Relaxed structures from a DFT study of these cases:
- the reaction C3H9Si* + H2 → C3H10Si + H* at a full inhibitor layer of hexamethyldisilazane (bound by SiMe3(NHSiMe3) + H* → SiC3H9* + SiC3H11N; 0.7 per nm²) on methylated amorphous SiO2 (a model of SiOCH), with 2.8 Si-CH3 and 1.4 OH per nm²
- H2 adsorbed on a full inhibitor layer of hexamethyldisilazane (bound by SiMe3(NHSiMe3) + H* → SiC3H9* + SiC3H11N; 0.7 per nm²) on methylated amorphous SiO2 (a model of SiOCH), with 2.8 Si-CH3 and 1.4 OH per nm²

They can include metastable forms and reference structures, such as a clean host or a free molecule. Learned potentials proposed many of the starting structures, and made any amorphous part.

A slab (C7H28O56Si30), relaxed in r2SCAN+rVV10 with the first 34 atoms held:
121
Lattice="12.0481 0 0 -0.1842 12.0409 0 0 0 30" pbc="T T F"
H 6.495 8.504 6
H 1.397 2.37 6.221
H 5.891 4.253 6.189
H 11.44 11.547 6.235
O 0.269 11.591 6.618
O 0.771 2.226 6.933
O 8.161 3.645 7.092
H 10.633 4.226 7.212
Si 6.606 3.958 7.436
Si 6.571 8.685 7.449
Si 0.771 0.764 7.654
O 7.192 10.182 7.744
H 2.94 4.14 7.884
Si 9.444 3.98 8.027
O 5.941 2.668 8.148
O 7.549 7.546 8.092
O 5.076 8.57 8.086
O 2.237 0.405 8.21
O 6.488 5.182 8.481
O 9.145 0.083 8.704
O 11.695 0.874 8.784
O 9.067 5.368 8.81
O 3.884 10.753 8.875
O 9.703 2.679 8.951
Si 7.654 6.183 8.968
Si 7.948 10.878 9.001
Si 3.326 0.06 9.346
Si 10.2 1.178 9.301
Si 4.285 9.267 9.312
O 8.806 9.659 9.647
O 2.968 8.441 9.835
O 6.863 11.426 10.101
O 5.329 9.28 10.562
O 2.308 11.819 10.685
Si 3.016 4.299 9.331
O 3.011 5.893 9.471
O 4.473 1.164 9.662
Si 5.367 2.514 9.67
O 4.386 3.746 9.989
O 1.804 3.598 10.15
O 7.305 6.462 10.517
Si 2.848 7.025 10.582
O 6.533 2.624 10.815
O 10.325 1.087 10.902
Si 9.203 9.479 11.211
O 1.406 6.795 11.293
O 11.726 3.265 11.534
O 10.684 10.021 11.473
O 4.133 7.034 11.585
Si 1.297 3.316 11.665
O 9.019 7.966 11.719
Si 7.095 11.466 11.715
Si 10.466 2.337 11.921
O 9.039 3.159 11.862
Si 4.968 8.403 11.919
Si 7.581 2.41 12.038
Si 7.673 7.091 11.952
Si 2.003 0.295 12.132
O 7.939 0.845 12.063
O 8.178 10.349 12.096
O 1.963 1.929 12.213
O 0.313 11.831 12.328
O 6.408 7.965 12.517
O 1.684 4.575 12.643
O 5.866 11.269 12.745
Si 1.157 6.122 12.755
Si 11.433 10.603 12.778
O 3.977 9.252 12.869
O 8.001 5.966 13.039
O 0.274 9.355 13.288
O 2.733 11.619 13.261
O 10.758 1.823 13.409
O 11.698 6.127 13.363
O 7.089 2.751 13.546
H 9.219 3.89 13.75
O 1.931 7.171 13.745
O 10.395 11.236 13.868
Si 3.354 10.284 13.957
Si 1.135 8.479 14.347
Si 5.966 11.244 14.411
Si 10.341 0.699 14.492
O 9.174 4.285 14.631
Si 8.502 5.776 14.578
H 7.058 9.106 14.682
H 8.274 10.374 14.741
O 8.793 0.999 14.85
O 6.24 0.722 14.938
Si 7.397 1.855 14.914
Si 11.3 6.483 14.941
O 2.264 9.501 14.882
O 4.528 10.721 14.95
O 9.71 6.813 14.96
C 7.265 10.113 15.047
H 6.23 5.474 15.438
O 0.061 7.858 15.386
C 7.104 6.054 15.735
H 6.828 7.111 15.717
O 11.277 0.878 15.773
H 11.431 4.168 15.767
H 0.876 5.075 16.088
C 11.832 5.134 16.073
H 7.216 10.097 16.138
C 7.26 2.765 16.501
H 6.358 3.376 16.538
H 8.124 3.391 16.705
H 1.552 11.317 16.719
H 7.362 5.798 16.763
H 10.818 9.976 16.764
H 11.502 5.341 17.094
H 1.919 0.976 17.161
Si 11.6 0.288 17.286
H 7.175 2.011 17.288
C 1.39 0.052 17.406
H 9.424 10.863 17.388
C 10.502 10.72 17.5
H 11.505 2.521 18.335
H 9.925 1.737 18.382
H 1.502 11.797 18.415
C 10.998 1.567 18.498
H 10.677 10.297 18.492
H 11.179 1.264 19.532

A slab (C7H30O56Si30), relaxed in r2SCAN+rVV10 with the first 34 atoms held:
123
Lattice="12.0481 0 0 -0.1842 12.0409 0 0 0 30" pbc="T T F"
H 6.495 8.504 6
H 1.397 2.37 6.221
H 5.891 4.253 6.189
H 11.44 11.547 6.235
O 0.269 11.591 6.618
O 0.771 2.226 6.933
O 8.161 3.645 7.092
H 10.633 4.226 7.212
Si 6.606 3.958 7.436
Si 6.571 8.685 7.449
Si 0.771 0.764 7.654
O 7.192 10.182 7.744
H 2.94 4.14 7.884
Si 9.444 3.98 8.027
O 5.941 2.668 8.148
O 7.549 7.546 8.092
O 5.076 8.57 8.086
O 2.237 0.405 8.21
O 6.488 5.182 8.481
O 9.145 0.083 8.704
O 11.695 0.874 8.784
O 9.067 5.368 8.81
O 3.884 10.753 8.875
O 9.703 2.679 8.951
Si 7.654 6.183 8.968
Si 7.948 10.878 9.001
Si 3.326 0.06 9.346
Si 10.2 1.178 9.301
Si 4.285 9.267 9.312
O 8.806 9.659 9.647
O 2.968 8.441 9.835
O 6.863 11.426 10.101
O 5.329 9.28 10.562
O 2.308 11.819 10.685
Si 3.016 4.3 9.33
O 3.013 5.895 9.471
O 4.473 1.164 9.662
Si 5.367 2.514 9.67
O 4.384 3.745 9.99
O 1.801 3.603 10.147
O 7.305 6.462 10.516
Si 2.847 7.025 10.583
O 6.535 2.625 10.814
O 10.326 1.089 10.903
Si 9.202 9.48 11.212
O 1.405 6.794 11.292
O 11.726 3.267 11.535
O 10.682 10.026 11.473
O 4.132 7.035 11.587
Si 1.298 3.318 11.662
O 9.019 7.967 11.718
Si 7.094 11.467 11.715
Si 10.469 2.337 11.924
O 9.041 3.157 11.869
Si 4.967 8.404 11.919
Si 7.581 2.41 12.038
Si 7.673 7.092 11.951
Si 2.004 0.297 12.131
O 7.94 0.845 12.061
O 8.175 10.349 12.096
O 1.967 1.931 12.201
O 0.314 11.834 12.33
O 6.408 7.965 12.516
O 1.686 4.576 12.642
O 5.865 11.273 12.745
Si 1.156 6.122 12.756
Si 11.434 10.605 12.778
O 3.978 9.255 12.869
O 8.001 5.965 13.036
O 0.276 9.355 13.283
O 2.735 11.622 13.261
O 10.769 1.822 13.411
O 11.698 6.126 13.365
O 7.083 2.75 13.545
H 9.22 3.893 13.747
O 1.93 7.171 13.744
O 10.397 11.237 13.871
Si 3.353 10.287 13.957
Si 1.134 8.48 14.344
Si 5.966 11.244 14.411
Si 10.341 0.7 14.493
O 9.171 4.285 14.629
Si 8.501 5.777 14.577
H 7.074 9.11 14.642
O 8.793 1.005 14.844
H 8.275 10.388 14.756
O 6.242 0.72 14.943
Si 7.395 1.857 14.913
Si 11.299 6.487 14.942
O 2.263 9.502 14.879
O 9.708 6.816 14.958
C 7.264 10.108 15.039
O 4.528 10.722 14.95
H 2.184 2.458 15.185
H 1.472 2.261 15.275
H 6.231 5.464 15.437
O 0.058 7.864 15.384
C 7.099 6.055 15.73
H 6.813 7.109 15.697
O 11.27 0.874 15.783
H 11.407 4.18 15.794
H 0.868 5.065 16.081
C 11.827 5.143 16.082
H 7.199 10.062 16.129
C 7.258 2.767 16.501
H 6.344 3.359 16.546
H 8.111 3.41 16.696
H 7.356 5.814 16.761
H 1.114 10.851 16.868
H 10.141 10.208 16.965
H 11.514 5.368 17.105
H 1.876 0.433 17.236
Si 11.457 0.338 17.341
H 7.197 2.012 17.29
H 8.993 11.43 17.525
C 0.952 11.719 17.51
C 10.008 11.047 17.654
H 11.899 2.601 18.221
H 10.178 2.218 18.311
C 11.182 1.808 18.448
H 1.155 11.411 18.539
H 10.088 10.655 18.671
H 11.296 1.545 19.503

A slab (C7H30O56Si30), relaxed in r2SCAN+rVV10 with the first 34 atoms held:
123
Lattice="12.0481 0 0 -0.1842 12.0409 0 0 0 30" pbc="T T F"
H 6.495 8.504 6
H 1.397 2.37 6.221
H 5.891 4.253 6.189
H 11.44 11.547 6.235
O 0.269 11.591 6.618
O 0.771 2.226 6.933
O 8.161 3.645 7.092
H 10.633 4.226 7.212
Si 6.606 3.958 7.436
Si 6.571 8.685 7.449
Si 0.771 0.764 7.654
O 7.192 10.182 7.744
H 2.94 4.14 7.884
Si 9.444 3.98 8.027
O 5.941 2.668 8.148
O 7.549 7.546 8.092
O 5.076 8.57 8.086
O 2.237 0.405 8.21
O 6.488 5.182 8.481
O 9.145 0.083 8.704
O 11.695 0.874 8.784
O 9.067 5.368 8.81
O 3.884 10.753 8.875
O 9.703 2.679 8.951
Si 7.654 6.183 8.968
Si 7.948 10.878 9.001
Si 3.326 0.06 9.346
Si 10.2 1.178 9.301
Si 4.285 9.267 9.312
O 8.806 9.659 9.647
O 2.968 8.441 9.835
O 6.863 11.426 10.101
O 5.329 9.28 10.562
O 2.308 11.819 10.685
Si 3.016 4.299 9.331
O 3.01 5.893 9.471
O 4.472 1.164 9.662
Si 5.367 2.514 9.67
O 4.386 3.747 9.989
O 1.804 3.598 10.15
O 7.307 6.46 10.518
Si 2.846 7.025 10.582
O 6.533 2.623 10.815
O 10.324 1.088 10.902
Si 9.202 9.48 11.212
O 1.403 6.796 11.291
O 11.724 3.267 11.531
O 10.681 10.025 11.474
O 4.132 7.034 11.585
Si 1.295 3.317 11.664
O 9.019 7.967 11.719
Si 7.094 11.467 11.715
Si 10.466 2.338 11.92
O 9.038 3.159 11.865
Si 4.968 8.402 11.919
Si 7.58 2.409 12.039
Si 7.676 7.09 11.953
Si 2.003 0.297 12.131
O 7.94 0.845 12.062
O 8.174 10.348 12.097
O 1.962 1.931 12.213
O 0.313 11.834 12.327
O 6.407 7.961 12.516
O 1.68 4.577 12.642
O 5.864 11.272 12.745
Si 1.151 6.124 12.753
Si 11.432 10.607 12.779
O 3.978 9.252 12.869
O 8.009 5.967 13.039
O 0.273 9.358 13.286
O 2.732 11.619 13.261
O 10.764 1.825 13.407
O 11.692 6.13 13.361
O 7.082 2.749 13.545
H 9.221 3.887 13.745
O 1.925 7.171 13.744
O 10.396 11.24 13.871
Si 3.353 10.285 13.956
Si 1.132 8.481 14.345
Si 5.966 11.243 14.411
Si 10.342 0.705 14.493
O 9.172 4.276 14.629
Si 8.502 5.769 14.581
H 7.072 9.108 14.645
O 8.795 1.007 14.848
H 8.275 10.385 14.759
O 6.244 0.719 14.943
Si 7.396 1.857 14.915
Si 11.304 6.483 14.943
O 2.263 9.501 14.88
O 4.527 10.721 14.949
O 9.712 6.801 14.978
C 7.263 10.107 15.04
H 6.226 5.461 15.418
O 0.057 7.863 15.385
C 7.093 6.045 15.726
H 6.814 7.101 15.698
O 11.277 0.885 15.774
H 11.373 4.19 15.844
H 0.895 5.004 15.969
C 11.862 5.137 16.068
H 7.196 10.062 16.13
C 7.254 2.765 16.502
H 6.338 3.356 16.547
H 8.105 3.41 16.701
H 7.339 5.795 16.757
H 1.348 11.107 16.798
H 10.455 10.093 16.856
H 11.662 5.403 17.108
H 1.901 0.738 17.222
Si 11.517 0.328 17.316
H 7.193 2.01 17.29
H 9.181 11.157 17.464
C 1.081 11.925 17.47
C 10.234 10.886 17.576
H 10.015 2.018 18.311
H 11.682 2.592 18.289
H 9.453 5.302 18.421
C 11.054 1.716 18.466
H 1.327 11.61 18.487
H 10.362 10.467 18.578
H 9.005 5.017 18.939
H 11.166 1.429 19.515

A slab (C7H28O56Si30), relaxed in r2SCAN+rVV10 with the first 34 atoms held:
121
Lattice="12.0481 0 0 -0.1842 12.0409 0 0 0 30" pbc="T T F"
H 6.495 8.504 6
H 1.397 2.37 6.221
H 5.891 4.253 6.189
H 11.44 11.547 6.235
O 0.269 11.591 6.618
O 0.771 2.226 6.933
O 8.161 3.645 7.092
H 10.633 4.226 7.212
Si 6.606 3.958 7.436
Si 6.571 8.685 7.449
Si 0.771 0.764 7.654
O 7.192 10.182 7.744
H 2.94 4.14 7.884
Si 9.444 3.98 8.027
O 5.941 2.668 8.148
O 7.549 7.546 8.092
O 5.076 8.57 8.086
O 2.237 0.405 8.21
O 6.488 5.182 8.481
O 9.145 0.083 8.704
O 11.695 0.874 8.784
O 9.067 5.368 8.81
O 3.884 10.753 8.875
O 9.703 2.679 8.951
Si 7.654 6.183 8.968
Si 7.948 10.878 9.001
Si 3.326 0.06 9.346
Si 10.2 1.178 9.301
Si 4.285 9.267 9.312
O 8.806 9.659 9.647
O 2.968 8.441 9.835
O 6.863 11.426 10.101
O 5.329 9.28 10.562
O 2.308 11.819 10.685
Si 3.017 4.299 9.331
O 3.01 5.893 9.471
O 4.473 1.164 9.662
Si 5.367 2.514 9.671
O 4.386 3.747 9.989
O 1.804 3.597 10.149
O 7.305 6.461 10.517
Si 2.846 7.025 10.582
O 6.533 2.623 10.815
O 10.325 1.088 10.903
Si 9.202 9.479 11.212
O 1.404 6.796 11.293
O 11.725 3.267 11.533
O 10.682 10.023 11.474
O 4.132 7.034 11.585
Si 1.296 3.317 11.664
O 9.018 7.966 11.718
Si 7.094 11.467 11.715
Si 10.467 2.338 11.921
O 9.039 3.159 11.865
Si 4.967 8.402 11.918
Si 7.581 2.409 12.039
Si 7.673 7.09 11.952
Si 2.003 0.296 12.131
O 7.941 0.845 12.062
O 8.175 10.348 12.096
O 1.962 1.93 12.212
O 0.313 11.831 12.327
O 6.407 7.963 12.516
O 1.684 4.576 12.642
O 5.865 11.273 12.745
Si 1.155 6.122 12.755
Si 11.432 10.605 12.779
O 3.977 9.253 12.869
O 8.002 5.966 13.039
O 0.273 9.355 13.287
O 2.733 11.619 13.261
O 10.764 1.825 13.408
O 11.697 6.127 13.364
O 7.085 2.749 13.547
H 9.217 3.89 13.748
O 1.929 7.171 13.744
O 10.397 11.239 13.871
Si 3.353 10.285 13.956
Si 1.134 8.479 14.346
Si 5.966 11.243 14.411
Si 10.344 0.703 14.493
O 9.17 4.283 14.63
Si 8.502 5.775 14.579
H 7.079 9.109 14.633
O 8.796 1.005 14.848
H 8.276 10.39 14.768
O 6.245 0.718 14.944
Si 7.398 1.855 14.915
Si 11.301 6.483 14.943
O 2.264 9.5 14.88
O 4.528 10.721 14.949
O 9.71 6.811 14.963
C 7.263 10.105 15.039
H 6.228 5.474 15.435
O 0.06 7.859 15.386
C 7.101 6.056 15.733
H 6.823 7.112 15.707
O 11.278 0.883 15.777
H 11.402 4.177 15.798
H 0.877 5.05 16.057
C 11.836 5.136 16.077
H 7.187 10.051 16.128
C 7.26 2.766 16.502
H 6.358 3.378 16.538
H 8.124 3.391 16.707
H 1.404 11.123 16.75
H 7.355 5.806 16.763
H 10.544 10.04 16.787
H 11.544 5.367 17.104
H 1.918 0.758 17.19
Si 11.545 0.286 17.299
H 7.173 2.012 17.289
H 9.243 11.055 17.421
C 1.121 11.928 17.432
C 10.304 10.81 17.526
H 11.653 2.529 18.326
H 10.007 1.896 18.373
H 1.381 11.608 18.444
C 11.059 1.628 18.495
H 10.445 10.372 18.517
H 11.208 1.317 19.532

A slab (C4H20O56Si29), relaxed in r2SCAN+rVV10 with the first 34 atoms held:
109
Lattice="12.0481 0 0 -0.1842 12.0409 0 0 0 30" pbc="T T F"
H 6.495 8.504 6
H 1.397 2.37 6.221
H 5.891 4.253 6.189
H 11.44 11.547 6.235
O 0.269 11.591 6.618
O 0.771 2.226 6.933
O 8.161 3.645 7.092
H 10.633 4.226 7.212
Si 6.606 3.958 7.436
Si 6.571 8.685 7.449
Si 0.771 0.764 7.654
O 7.192 10.182 7.744
H 2.94 4.14 7.884
Si 9.444 3.98 8.027
O 5.941 2.668 8.148
O 7.549 7.546 8.092
O 5.076 8.57 8.086
O 2.237 0.405 8.21
O 6.488 5.182 8.481
O 9.145 0.083 8.704
O 11.695 0.874 8.784
O 9.067 5.368 8.81
O 3.884 10.753 8.875
O 9.703 2.679 8.951
Si 7.654 6.183 8.968
Si 7.948 10.878 9.001
Si 3.326 0.06 9.346
Si 10.2 1.178 9.301
Si 4.285 9.267 9.312
O 8.806 9.659 9.647
O 2.968 8.441 9.835
O 6.863 11.426 10.101
O 5.329 9.28 10.562
O 2.308 11.819 10.685
Si 3.016 4.298 9.331
O 3.015 5.893 9.468
O 4.473 1.163 9.661
Si 5.366 2.514 9.669
O 4.384 3.745 9.99
O 1.802 3.6 10.151
O 7.305 6.463 10.516
Si 2.851 7.024 10.579
O 6.536 2.623 10.808
O 10.322 1.086 10.904
Si 9.204 9.48 11.212
O 1.408 6.792 11.286
O 11.726 3.26 11.54
O 10.683 10.024 11.478
O 4.136 7.032 11.582
Si 1.298 3.315 11.666
O 9.019 7.967 11.719
Si 7.093 11.466 11.714
Si 10.465 2.335 11.925
O 9.038 3.157 11.866
Si 4.968 8.402 11.919
Si 7.578 2.412 12.035
Si 7.674 7.091 11.951
Si 2.005 0.292 12.134
O 7.932 0.846 12.07
O 8.179 10.352 12.095
O 1.965 1.928 12.213
O 0.313 11.831 12.333
O 6.409 7.964 12.517
O 1.681 4.575 12.645
Si 1.155 6.124 12.75
O 5.863 11.261 12.741
Si 11.434 10.603 12.785
O 3.976 9.248 12.869
O 8.003 5.961 13.034
O 11.692 6.132 13.347
O 0.269 9.354 13.295
O 2.737 11.614 13.259
O 10.753 1.822 13.417
O 7.073 2.764 13.537
O 1.926 7.17 13.742
H 9.208 3.883 13.755
O 10.39 11.238 13.872
Si 3.353 10.279 13.96
Si 1.133 8.478 14.353
Si 5.964 11.242 14.406
Si 10.318 0.689 14.491
O 9.164 4.278 14.636
Si 8.497 5.773 14.576
H 7.065 9.113 14.705
H 8.279 10.383 14.72
O 6.229 0.725 14.92
O 8.784 1.035 14.857
Si 7.372 1.869 14.907
Si 11.298 6.482 14.928
O 2.265 9.496 14.883
O 4.532 10.713 14.949
O 9.707 6.806 14.958
C 7.275 10.128 15.047
H 6.222 5.474 15.423
O 0.06 7.845 15.386
H 11.497 4.149 15.634
C 7.093 6.057 15.723
H 6.816 7.113 15.695
O 11.264 0.753 15.803
C 11.833 5.107 16.031
H 0.875 5.097 16.108
H 7.246 10.135 16.139
H 11.228 1.541 16.346
C 7.202 2.777 16.491
H 6.274 3.348 16.522
H 8.036 3.441 16.697
H 7.342 5.809 16.755
H 11.429 5.232 17.037
H 7.147 2.023 17.279
